Relaxed point defects in CdSnN2 (Pna21)

Each is one defect in a periodic cell, named by the atoms that it adds and removes. Nearby atoms may have rearranged, and its site needn't be the most stable one. Unless it was free, the lattice is the bulk crystal's, which may come from another functional.

Cd in place of one Sn atom (Cd17N32Sn15, charge -1, atomic moments summing to 0.8 μB), relaxed in r2SCAN+rVV10:
64
Lattice="-6.046 -7.1562 5.7186 6.046 -7.1562 5.7186 -6.046 7.1562 5.7186" pbc="T T T"
N 0.584 -2.569 2.272
Sn -0.465 -0.884 2.882
N -3.412 -2.793 4.921
N -0.419 -0.802 4.951
N -3.463 -6.144 5.061
N 2.435 -6.149 5.132
N -0.552 -4.571 5.127
N -3.627 1.021 5.114
Cd -5.568 -6.27 5.737
Sn 0.472 -6.252 5.729
Sn -2.533 -4.471 5.72
Sn 3.492 -4.472 5.725
Cd -5.542 -2.697 5.719
Cd 0.498 -2.68 5.721
Cd -2.541 -0.882 5.708
Sn -5.584 0.902 5.73
Sn -2.564 2.679 5.728
Cd -5.557 4.473 5.719
N 0.388 -6.378 7.784
N 3.406 -4.359 7.784
N -2.611 -4.345 7.78
N -5.657 0.785 7.785
N -2.647 2.793 7.781
N -5.641 -6.354 7.934
N 0.594 -9.727 7.976
N -2.424 -8.178 7.989
N 3.611 -8.168 7.99
N -5.457 -2.555 7.99
N 0.6 -2.574 7.969
N -2.452 -1.008 7.958
Sn -3.499 -9.835 8.585
Sn 2.557 -9.835 8.585
Sn -0.46 -8.065 8.588
Cd -3.521 -6.262 8.555
Cd 2.527 -6.272 8.562
Cd -6.545 -4.462 8.562
Cd -0.491 -4.459 8.578
Sn -3.491 -2.675 8.583
Sn -6.52 -0.895 8.587
Sn -0.482 -0.915 8.585
Cd -3.523 0.881 8.581
Cd -6.555 2.696 8.575
N -3.435 -9.946 10.642
N -0.39 -7.932 10.643
N -9.463 -2.793 10.645
N -3.442 -2.806 10.638
N -0.46 -0.894 10.602
N -6.431 -0.779 10.643
N -0.637 -11.618 10.78
N -0.599 -4.598 10.843
N -3.61 -6.151 10.851
N -6.649 -4.584 10.856
Cd -2.523 -8.045 11.424
Sn -5.588 -6.265 11.42
Sn -2.564 -4.477 11.441
Cd -5.556 -2.697 11.431
Cd -8.576 -0.88 11.439
Cd -2.504 -0.891 11.436
N -5.663 -6.392 13.476
N -2.629 -4.354 13.492
N -2.431 -8.171 13.693
Sn -3.492 -9.832 14.305
Cd -3.55 -6.267 14.287
Cd -6.546 -4.494 14.287

Sn in place of one N atom (Cd16N31Sn17, charge +1), loosely relaxed in r2SCAN+rVV10:
64
Lattice="-6.046 -7.1562 5.7186 6.046 -7.1562 5.7186 -6.046 7.1562 5.7186" pbc="T T T"
N 0.628 -2.604 2.257
N -2.377 -0.95 2.252
Sn -0.42 -0.979 2.878
N -3.344 -2.757 4.876
N -0.375 -0.758 4.92
N 2.419 -6.139 5.136
N -0.575 -4.542 5.123
N -3.591 1.009 5.149
N -3.624 -6.056 5.201
Sn -5.59 -6.231 5.738
Sn 0.469 -6.196 5.745
Sn 3.475 -4.473 5.705
Cd 0.514 -2.667 5.745
Cd -5.525 4.459 5.716
Sn -2.517 -4.419 5.784
Cd -2.489 -0.877 5.757
Sn -5.557 0.877 5.762
Sn -2.598 2.71 5.762
Sn -5.705 -2.964 7.588
N -5.627 -6.438 7.793
N 0.426 -6.349 7.785
N -2.42 -4.373 7.838
N 3.314 -4.351 7.768
N -5.646 0.808 7.819
N -2.701 2.798 7.795
N -2.472 -8.142 7.99
N 0.622 -2.534 7.991
N -2.35 -0.982 8.019
N 0.597 -9.697 8.073
Sn 2.636 -9.787 8.515
Sn -0.517 -7.979 8.53
Sn -3.477 -9.816 8.625
Cd 2.461 -6.316 8.611
Cd -3.498 -6.194 8.567
Cd -0.357 -4.438 8.636
Sn -0.399 -0.869 8.613
Cd -3.52 0.853 8.601
Cd -6.522 2.707 8.597
Sn -3.291 -2.693 8.68
Sn -6.669 -0.745 8.698
Cd -6.965 -5.039 8.807
Cd 0.465 -9.965 10.648
N -0.412 -7.91 10.607
N -9.438 -2.77 10.638
N -0.693 -11.885 10.652
N -3.397 -9.916 10.675
N -3.342 -2.776 10.744
N -0.332 -0.789 10.664
N -3.575 -6.123 10.825
N -6.496 -0.724 10.751
N -6.631 -4.569 10.922
N -0.539 -4.606 10.881
Sn -5.513 -6.266 11.449
Cd -5.514 -2.639 11.427
Cd -2.466 -0.826 11.423
Cd -2.505 -8.016 11.489
Sn -2.497 -4.494 11.473
Cd -8.644 -0.837 11.46
N -5.628 -6.363 13.478
N -2.586 -4.341 13.514
N -2.582 -7.991 13.762
Cd -6.617 -4.515 14.115
Sn -3.476 -9.757 14.311
Cd -3.592 -6.124 14.384

Sn in place of one N atom (Cd16N31Sn17, charge +3), loosely relaxed in r2SCAN+rVV10:
64
Lattice="-6.046 -7.1562 5.7186 6.046 -7.1562 5.7186 -6.046 7.1562 5.7186" pbc="T T T"
N 0.643 -2.637 2.258
Sn -0.413 -1.031 2.904
N -3.221 -2.778 4.827
N -0.381 -0.766 4.951
N 2.506 -6.132 5.139
N -0.548 -4.581 5.085
N -3.582 1.036 5.119
N -3.609 -6.096 5.169
Sn 0.52 -6.223 5.672
Sn -2.49 -4.471 5.737
Sn 3.474 -4.446 5.716
Cd 0.498 -2.689 5.739
Sn -5.561 0.954 5.691
Cd -5.551 4.5 5.722
Sn -5.54 -6.254 5.79
Cd -2.492 -0.862 5.76
Sn -2.595 2.705 5.832
Sn -6.313 -3.14 7.367
N 0.513 -6.311 7.723
N -5.605 0.799 7.749
N -5.588 -6.515 7.819
N -2.501 -4.443 7.789
N -2.435 -8.17 7.944
N 3.693 -8.096 7.942
N -2.642 2.771 7.887
N 0.605 -2.568 7.995
N -2.499 -1.131 8.011
N 0.635 -9.66 8.082
Sn 2.691 -9.796 8.465
Sn -0.489 -7.923 8.471
Sn -3.463 -9.821 8.625
Cd -3.485 -6.279 8.602
Cd 2.562 -6.27 8.585
Cd -0.429 -4.455 8.591
Sn -3.532 -2.857 8.573
Sn -0.524 -0.954 8.63
Sn -6.761 -0.639 8.573
Cd -3.497 0.805 8.58
Cd -6.523 2.689 8.56
Cd -6.731 -5.188 9.053
N -0.46 -7.803 10.541
Cd 0.691 -9.649 10.612
N -3.429 -2.811 10.642
N -6.43 -0.753 10.599
N -3.397 -9.912 10.681
N -9.448 -2.779 10.693
N -0.389 -0.725 10.666
N -0.572 -4.542 10.84
N -3.623 -6.147 10.856
N -6.63 -4.592 11.096
N -0.478 -11.557 11.206
Sn -2.539 -4.496 11.418
Cd -5.535 -2.654 11.435
Cd -2.507 -0.911 11.395
Cd -8.59 -0.85 11.427
Cd -2.52 -8.011 11.47
Sn -5.527 -6.315 11.577
N -2.342 -11.277 13.526
N -2.592 -4.369 13.464
N -5.771 -6.382 13.601
N -2.675 -7.961 13.753
Cd -6.549 -4.411 14.195
Sn -3.513 -9.734 14.378
Cd -3.679 -6.092 14.375

Sn in place of one N atom (Cd16N31Sn17, charge +5), loosely relaxed in r2SCAN+rVV10:
64
Lattice="-6.046 -7.1562 5.7186 6.046 -7.1562 5.7186 -6.046 7.1562 5.7186" pbc="T T T"
N 0.629 -2.485 2.289
N -2.355 -0.954 2.274
Sn -0.429 -0.87 2.942
N -3.427 -2.829 4.938
N -0.373 -0.763 4.998
N -0.597 -4.609 5.129
N -3.676 0.993 5.105
N 2.465 -6.159 5.151
N -3.846 -6.164 5.47
Cd 0.571 -2.744 5.619
Cd -2.587 -0.87 5.641
Sn 0.489 -6.26 5.725
Sn -2.536 -4.497 5.676
Cd -5.538 -2.62 5.69
Sn -5.62 0.905 5.747
Cd -5.562 4.533 5.737
Sn 3.559 -4.552 5.821
Sn -2.7 2.65 5.767
Sn -5.067 -5.575 7.177
N -3.153 -4.551 7.715
N 0.371 -6.385 7.77
N -5.683 0.787 7.8
N -2.72 2.734 7.823
N 3.401 -4.373 7.86
N 0.546 -2.718 7.858
N -2.58 -1.109 7.867
N 0.695 -9.686 7.983
N -2.381 -8.222 7.992
N -5.57 -2.599 7.995
Sn -0.641 -1.179 8.408
Sn -3.463 -9.859 8.637
Sn 2.633 -9.789 8.622
Sn -0.406 -8.079 8.589
Cd 2.49 -6.284 8.575
Cd -0.438 -4.55 8.617
Sn -3.615 -2.712 8.6
Sn -6.553 -0.872 8.619
Cd -3.551 0.817 8.616
Cd -6.472 2.723 8.583
Cd -6.81 -4.167 8.965
Cd -2.996 -6.429 9.053
N -0.458 -0.864 10.439
N -0.419 -7.921 10.636
N -3.422 -2.757 10.632
N -3.325 -10.044 10.673
N -9.501 -2.797 10.662
N -6.5 -0.745 10.661
N -0.598 -4.559 10.831
N -6.68 -4.547 11.135
N -3.562 -6.141 11.151
N -0.384 -11.913 11.316
Cd -5.499 -2.56 11.435
Cd -2.473 -0.863 11.44
Cd -2.458 -8.203 11.508
Sn -5.577 -6.237 11.512
Sn -2.52 -4.359 11.49
Cd -8.61 -0.905 11.451
N -2.558 -4.295 13.544
N -5.705 -6.452 13.686
N -2.47 -8.245 13.757
Cd -6.619 -4.263 13.818
Cd -3.304 -6.287 13.868
Sn -3.588 -9.866 14.335
Sn -5.61 -6.241 15.837

Sn in place of one N atom (Cd16N31Sn17, charge -1), loosely relaxed in r2SCAN+rVV10:
64
Lattice="-6.046 -7.1562 5.7186 6.046 -7.1562 5.7186 -6.046 7.1562 5.7186" pbc="T T T"
N 0.612 -2.616 2.269
Sn -0.446 -0.993 2.889
N -3.312 -2.769 4.811
N -0.371 -0.781 4.936
N 2.423 -6.139 5.101
N -0.566 -4.538 5.129
N -3.622 -6.058 5.213
N -3.615 0.989 5.17
Sn 0.477 -6.204 5.732
Sn 3.481 -4.479 5.714
Sn -5.589 0.872 5.744
Cd -5.525 4.467 5.726
Sn -5.593 -6.206 5.769
Sn -2.518 -4.408 5.772
Cd 0.521 -2.674 5.774
Cd -2.502 -0.903 5.751
Sn -2.606 2.679 5.797
Sn -5.645 -2.97 7.747
N -5.638 -6.497 7.799
N 0.422 -6.369 7.765
N -2.395 -4.37 7.825
N 3.208 -4.413 7.751
N -5.68 0.868 7.797
N -2.697 2.8 7.831
N 0.583 -9.694 7.963
N -2.497 -8.144 7.974
N 3.65 -8.129 7.962
N 0.641 -2.521 8.019
N -2.289 -0.951 8.009
Sn 2.589 -9.806 8.48
Sn -0.526 -8.006 8.489
Sn -3.495 -9.815 8.632
Cd 2.462 -6.343 8.632
Cd -3.527 -6.173 8.554
Cd -0.328 -4.451 8.618
Sn -3.254 -2.658 8.648
Sn -6.637 -0.75 8.641
Sn -0.358 -0.844 8.632
Cd -3.545 0.84 8.571
Cd -6.557 2.722 8.607
Cd -6.924 -4.962 8.804
N -0.45 -7.871 10.536
N -9.44 -2.799 10.647
N -0.668 -11.835 10.687
N -3.403 -9.921 10.679
N -3.311 -2.758 10.726
N -0.317 -0.771 10.679
N -6.506 -0.704 10.713
N -3.591 -6.123 10.817
Cd 0.505 -9.861 10.884
N -0.541 -4.588 10.862
N -6.671 -4.63 11.007
Cd -5.534 -2.673 11.302
Sn -2.504 -4.489 11.446
Cd -8.638 -0.852 11.443
Cd -2.462 -0.815 11.423
Cd -2.503 -8.017 11.476
Sn -5.528 -6.279 11.473
N -5.596 -6.337 13.51
N -2.606 -4.353 13.485
N -2.575 -8.016 13.748
Cd -6.588 -4.468 14.157
Sn -3.442 -9.798 14.311
Cd -3.56 -6.141 14.397

Sn in place of one N atom (Cd16N31Sn17, charge +2, atomic moments summing to 0.7 μB), loosely relaxed in r2SCAN+rVV10:
64
Lattice="-6.046 -7.1562 5.7186 6.046 -7.1562 5.7186 -6.046 7.1562 5.7186" pbc="T T T"
N 0.641 -2.633 2.266
Sn -0.417 -1.019 2.892
N -3.241 -2.764 4.823
N -0.385 -0.76 4.938
N 2.473 -6.125 5.145
N -0.567 -4.559 5.102
N -3.584 1.037 5.126
N -3.617 -6.087 5.176
Sn -5.565 -6.281 5.747
Sn 0.501 -6.195 5.709
Sn 3.488 -4.451 5.694
Sn -2.513 -4.45 5.748
Cd 0.506 -2.679 5.73
Sn -5.561 0.932 5.718
Cd -5.531 4.471 5.727
Cd -2.499 -0.866 5.76
Sn -2.586 2.706 5.821
Sn -6.199 -3.048 7.384
N -5.595 -6.509 7.788
N 0.512 -6.299 7.756
N -2.498 -4.418 7.804
N -5.622 0.807 7.779
N 3.685 -8.085 7.94
N -2.654 2.78 7.866
N -2.438 -8.16 7.955
N 0.63 -2.581 7.985
N -2.49 -1.118 8.02
N 0.616 -9.671 8.088
Sn 2.671 -9.78 8.469
Sn -0.487 -7.924 8.483
Sn -3.46 -9.815 8.627
Cd -3.493 -6.263 8.589
Cd 2.567 -6.248 8.589
Cd -0.429 -4.446 8.611
Sn -3.528 -2.836 8.613
Sn -0.507 -0.971 8.616
Sn -6.715 -0.687 8.64
Cd -3.507 0.818 8.586
Cd -6.536 2.691 8.575
Cd -6.73 -5.152 9.005
N -0.447 -7.812 10.545
Cd 0.633 -9.736 10.619
N -3.395 -9.905 10.681
N -9.435 -2.782 10.672
N -3.421 -2.804 10.68
N -0.379 -0.788 10.655
N -6.45 -0.726 10.687
N -3.614 -6.145 10.848
N -0.555 -11.717 10.928
N -0.568 -4.56 10.857
N -6.624 -4.592 11.063
Sn -2.534 -4.497 11.432
Cd -5.544 -2.648 11.45
Cd -2.505 -0.887 11.389
Cd -8.609 -0.842 11.436
Cd -2.498 -8.007 11.489
Sn -5.524 -6.308 11.557
N -2.318 -11.275 13.494
N -2.599 -4.352 13.475
N -5.753 -6.405 13.576
N -2.642 -7.941 13.771
Cd -6.575 -4.468 14.248
Sn -3.478 -9.722 14.354
Cd -3.666 -6.092 14.376

Sn in place of one N atom (Cd16N31Sn17, charge +4, atomic moments summing to 0.7 μB), loosely relaxed in r2SCAN+rVV10:
64
Lattice="-6.046 -7.1562 5.7186 6.046 -7.1562 5.7186 -6.046 7.1562 5.7186" pbc="T T T"
N 0.611 -2.543 2.294
N -2.349 -0.981 2.284
Sn -0.375 -0.824 2.888
N -3.428 -2.83 4.94
N -0.38 -0.776 4.991
N -0.588 -4.623 5.124
N -3.674 0.997 5.104
N 2.463 -6.168 5.151
N -3.854 -6.13 5.509
Cd 0.558 -2.74 5.607
Cd -2.57 -0.87 5.629
Sn 0.49 -6.268 5.737
Sn -2.518 -4.482 5.691
Cd -5.531 -2.609 5.698
Sn -5.621 0.911 5.739
Cd -5.568 4.518 5.748
Sn 3.546 -4.548 5.809
Sn -2.688 2.651 5.767
Sn -5.088 -5.474 7.209
N 0.378 -6.385 7.782
N -2.98 -4.51 7.753
N -5.687 0.791 7.79
N -2.71 2.73 7.822
N 3.408 -4.379 7.854
N 0.549 -2.74 7.856
N -2.571 -1.087 7.867
N 0.688 -9.691 7.992
N -2.387 -8.237 7.992
N -5.54 -2.553 7.999
Sn -0.625 -1.182 8.385
Sn -3.485 -9.872 8.627
Sn 2.637 -9.794 8.621
Sn -0.412 -8.079 8.589
Cd 2.508 -6.303 8.571
Cd -0.522 -4.549 8.59
Sn -3.586 -2.699 8.607
Sn -6.549 -0.858 8.623
Cd -3.558 0.82 8.613
Cd -6.489 2.715 8.583
Cd -3.047 -6.441 9.02
Cd -6.792 -4.148 8.955
N -0.45 -0.883 10.423
N -0.425 -7.921 10.637
N -3.424 -2.761 10.645
N -3.335 -10.039 10.667
N -9.498 -2.796 10.664
N -6.511 -0.747 10.669
N -0.607 -4.563 10.827
N -3.577 -6.148 11.125
N -6.676 -4.548 11.124
N -0.413 -11.892 11.264
Cd -5.507 -2.571 11.442
Cd -2.471 -8.192 11.505
Sn -5.591 -6.253 11.507
Sn -2.53 -4.38 11.49
Cd -8.63 -0.889 11.453
Cd -2.459 -0.87 11.456
N -2.582 -4.319 13.546
N -5.694 -6.462 13.68
N -2.466 -8.257 13.758
Cd -3.324 -6.305 13.899
Cd -6.618 -4.272 13.868
Sn -3.59 -9.884 14.336
Sn -5.616 -6.245 15.862

Sn in place of one Cd atom (Cd15N32Sn17, charge +2), relaxed in r2SCAN+rVV10:
64
Lattice="-6.046 -7.1562 5.7186 6.046 -7.1562 5.7186 -6.046 7.1562 5.7186" pbc="T T T"
N 0.592 -2.558 2.242
Sn -0.461 -0.898 2.86
N -0.399 -0.786 4.917
N -3.557 -2.818 4.972
N -3.603 -6.149 5.109
N 2.463 -6.119 5.133
N -0.595 -4.575 5.115
N -3.617 1.006 5.116
Sn -5.55 -6.254 5.736
Sn 0.482 -6.247 5.717
Sn -2.54 -4.513 5.743
Sn 3.48 -4.437 5.741
Sn -5.515 -2.681 5.696
Cd 0.507 -2.681 5.721
Cd -2.5 -0.863 5.708
Sn -5.561 0.904 5.746
Sn -2.564 2.683 5.724
Cd -5.567 4.472 5.693
N -5.662 -6.358 7.78
N 0.394 -6.385 7.782
N -2.638 -4.367 7.784
N 3.428 -4.34 7.788
N -5.441 -2.545 7.798
N -5.644 0.783 7.789
N -2.632 2.796 7.782
N 0.581 -9.744 8.013
N -2.43 -8.157 7.996
N 3.608 -8.167 8.01
N 0.585 -2.564 7.993
N -2.436 -1.008 7.969
Sn -3.496 -9.833 8.573
Sn 2.549 -9.83 8.566
Sn -0.468 -8.069 8.559
Cd -3.532 -6.271 8.582
Cd 2.527 -6.254 8.566
Cd -6.557 -4.472 8.592
Cd -0.494 -4.466 8.566
Sn -3.465 -2.676 8.572
Sn -6.528 -0.878 8.574
Sn -0.47 -0.893 8.581
Cd -3.513 0.89 8.58
Cd -6.536 2.706 8.56
N -3.408 -9.932 10.63
N -3.44 -2.796 10.622
N -6.404 -0.79 10.621
N -0.422 -0.729 10.639
N -0.308 -8.067 10.683
N -9.474 -2.788 10.651
N -3.617 -6.147 10.847
N -6.64 -4.584 10.838
N -0.608 -4.631 10.832
N -0.507 -11.595 10.905
Cd -2.558 -8.029 11.434
Sn -5.587 -6.257 11.442
Sn -2.569 -4.476 11.445
Cd -5.556 -2.702 11.45
Cd -8.551 -0.895 11.43
Cd -2.539 -0.888 11.445
N -5.656 -6.371 13.5
N -2.629 -4.35 13.509
N -2.43 -8.171 13.691
Sn -3.498 -9.826 14.316
Cd -3.525 -6.27 14.275
Cd -6.563 -4.484 14.259
